Relaxed surfaces of AgPdF6 (P-1)

Miller indices refer to the conventional cell with roughly a = 5.0 Å, b = 5.0 Å, c = 10.0 Å, alpha = 76.9°, beta = 77.2°, gamma = 61.1°. A slab's termination, or an adsorbate's site, needn't be the most stable one. Unless it was free, the lattice is the bulk crystal's, which may come from another functional.

A (10-1) slab (6 Ag, 36 F and 6 Pd atoms, net moment 6 μB), relaxed in r2SCAN:
48
Lattice="5.0374 0 0 -0.386 11.1877 0 0 0 25.7543" pbc="T T F"
F 0.49 5.464 7.366
F 0.293 11.012 7.504
F 3.953 3.424 8.321
F 3.191 6.059 8.512
F 3.775 9.014 8.493
F 3.391 0.459 8.643
Pd 4.754 5.043 9.021
Ag 2.37 2.256 9.139
Ag 2.153 7.823 9.158
Pd 4.574 10.644 9.172
F 1.292 4.035 9.525
F 0.496 6.657 9.725
F 1.095 9.618 9.669
F 0.706 1.098 9.809
F 3.981 4.591 10.733
F 3.774 10.25 10.917
F 3.263 7.363 11.176
F 3.206 1.902 11.303
F 1.579 5.428 12.144
F 0.875 8.047 12.138
F 0.761 2.604 12.22
F 1.181 11.135 12.244
Pd 2.334 7.05 12.811
Pd 2.278 1.609 12.943
Ag 4.825 4.329 12.877
Ag 4.632 9.923 12.877
F 3.851 6.055 13.534
F 3.045 8.711 13.51
F 3.737 0.612 13.616
F 3.033 3.23 13.611
F 1.406 6.757 14.452
F 1.349 1.296 14.578
F 0.452 9.596 14.837
F 0.631 4.068 15.021
F 3.905 7.561 15.946
F 4.116 2.002 16.029
F 3.131 10.229 16.085
F 3.32 4.624 16.229
Ag 2.459 0.836 16.596
Ag 2.242 6.403 16.615
Pd 4.69 9.202 16.582
Pd 4.895 3.616 16.733
F 1.221 8.2 17.111
F 1.421 2.6 17.243
F 0.451 10.833 17.261
F 0.659 5.235 17.433
F 3.933 8.834 18.25
F 4.122 3.195 18.389

A (01-1) slab (6 Ag, 36 F and 6 Pd atoms, net moment 6 μB), relaxed in r2SCAN:
48
Lattice="4.9731 0 0 0.3766 11.2898 0 0 0 25.6855" pbc="T T F"
F 1.736 2.736 7.3
F 1.914 8.383 7.398
F 4.049 1.844 8.308
F 3.414 4.534 8.407
F 4.207 7.511 8.444
F 3.549 10.184 8.532
Ag 4.925 0.077 9.027
Pd 2.562 2.884 8.973
Ag 5.106 5.705 9.048
Pd 2.697 8.532 9.086
F 1.717 1.236 9.519
F 1.066 3.907 9.622
F 1.853 6.871 9.601
F 1.192 9.562 9.702
F 3.411 3.061 10.705
F 3.522 8.72 10.855
F 4.24 0.359 11.215
F 4.155 5.891 11.174
F 1.592 5.168 12.136
F 0.959 2.294 12.192
F 0.869 7.772 12.208
F 2.066 10.918 12.181
Ag 2.632 3.393 12.843
Pd 5.072 6.158 12.824
Ag 2.82 9.038 12.843
Pd 0.191 0.628 12.861
F 3.672 1.618 13.549
F 4.305 4.492 13.493
F 3.574 7.158 13.505
F 4.771 10.304 13.477
F 1.108 0.895 14.511
F 1.024 6.427 14.471
F 2.118 9.356 14.831
F 1.853 3.725 14.98
F 4.448 8.514 15.983
F 4.198 2.879 16.064
F 3.787 11.205 16.084
F 3.547 5.55 16.166
Ag 0.157 1.081 16.637
Pd 2.943 9.544 16.6
Pd 2.702 3.902 16.712
Ag 0.339 6.71 16.658
F 2.091 7.892 17.154
F 1.433 10.565 17.242
F 1.85 2.252 17.279
F 1.215 4.942 17.377
F 3.726 9.693 18.288
F 3.527 4.05 18.386

A (001) slab (8 Ag, 48 F and 8 Pd atoms, net moment 8 μB), relaxed in r2SCAN:
64
Lattice="5.0797 0 0 -0.1268 8.6253 0 0 0 33.8065" pbc="T T F"
F 3.422 0.734 8.127
F 4.314 6.471 8.35
Ag 0.062 8.529 8.4
F 1.129 1.81 8.514
F 3.439 3.289 8.54
F 1.179 4.57 8.713
F 1.649 7.186 8.706
Pd 2.761 1.891 9.556
Pd 0.513 5.988 9.716
F 2.065 0.379 10.624
F 4.39 1.824 10.571
F 4.445 4.828 10.739
F 4.803 7.477 10.706
F 2.071 3.026 10.892
F 1.89 5.805 11.035
Ag 0.042 3.332 12.034
Ag 2.657 7.589 12.024
F 3.51 0.568 13.275
F 0.81 1.867 13.293
F 0.629 7.841 13.336
F 3.197 3.543 13.371
F 0.848 4.87 13.398
F 3.314 6.196 13.425
Pd 5.047 0.533 14.437
Pd 2.414 4.843 14.504
F 1.531 0.469 15.562
F 4.259 1.904 15.574
F 1.62 3.51 15.581
F 3.977 4.766 15.634
F 4.139 7.857 15.565
F 1.638 6.204 15.659
Ag 2.614 1.756 16.88
Ag -0.039 6.087 16.927
F 0.937 1.64 18.148
F 3.677 3.077 18.173
F 0.955 4.333 18.225
F 3.396 5.939 18.232
F 1.044 7.374 18.244
F 3.389 8.611 18.241
Pd 0.161 3 19.302
Pd 2.607 7.31 19.369
F 4.341 1.648 20.381
F 1.727 2.974 20.409
F 4.458 4.301 20.435
F 1.946 0.002 20.471
F 1.765 5.976 20.514
F 4.145 7.275 20.531
Ag 4.998 0.254 21.783
Ag 2.533 4.511 21.773
F 0.685 2.038 22.771
F 0.504 4.817 22.914
F 2.851 0.366 23.1
F 3.209 3.015 23.068
F 3.264 6.02 23.236
F 0.51 7.464 23.182
Pd 2.062 1.855 24.09
Pd 4.893 5.952 24.251
F 0.926 0.657 25.1
F 1.396 3.273 25.093
F 4.215 4.554 25.267
F 1.446 6.033 25.293
Ag 2.386 7.94 25.406
F 3.341 1.372 25.457
F 4.233 7.109 25.68

A (113) slab (8 Ag, 48 F and 8 Pd atoms, net moment 8 μB), relaxed in r2SCAN with the first 29 atoms held:
64
Lattice="5.0797 0 0 2.4623 14.2168 0 0 0 28.077" pbc="T T F"
F 3.775 1.441 11.523
F 4.304 11.67 11.697
Pd 5.033 9.869 11.87
F 4.624 4.235 12.047
F 5.783 8.139 11.988
F 1.462 0.497 12.443
Ag 2.702 12.674 12.567
F 6.559 10.634 12.69
F 2.238 2.992 13.146
F 3.397 6.896 13.087
Pd 2.987 1.261 13.263
F 6.179 13.677 13.437
F 4.245 9.69 13.61
Ag 5.312 3.989 14.039
F 6.059 5.961 13.96
F 4.565 2.017 14.117
F 3.761 12.506 14.467
F 1.828 8.518 14.64
Pd 2.557 6.717 14.814
F 3.306 4.987 14.931
F 2.148 1.083 14.99
F 6.527 11.561 15.387
Ag 5.305 9.522 15.51
F 4.083 7.482 15.634
F 0.92 3.744 16.03
F 7.303 14.057 16.089
Pd 2.973 12.326 16.207
F 3.702 10.525 16.38
F 1.769 6.538 16.554
F 3.319 13.79 7.19
F 6.183 12.659 8.136
F 5.844 4.936 8.5
F 4.407 0.992 8.747
F 3.478 11.797 8.93
Pd 2.615 13.427 8.862
Ag 2.688 1.896 9.51
F 3.638 3.806 9.46
F 1.721 0.036 9.682
F 0.969 2.862 10.241
Pd 5.219 4.605 10.224
F 4.359 6.338 10.222
F 5.819 10.006 10.187
F 6.941 13.099 10.634
F 1.722 5.398 10.998
Ag 2.528 7.311 11.002
F 3.435 9.164 10.998
F 3.716 2.629 16.926
Ag 2.955 0.698 17.035
F 4.561 13.015 17.114
F 1.029 1.588 17.807
Pd 5.282 3.322 17.791
F 4.474 5.076 17.752
F 5.971 9.082 17.822
F 2.181 12.16 17.944
Ag 2.722 5.868 18.566
F 3.613 7.826 18.588
F 1.784 3.988 18.674
Ag 2.587 10.196 18.822
F 5.979 6.578 19.351
F 4.527 2.957 19.464
Pd 5.233 8.343 19.543
F 4.535 10.112 19.799
F 1.734 8.888 20.437
F 4.482 7.726 21.125
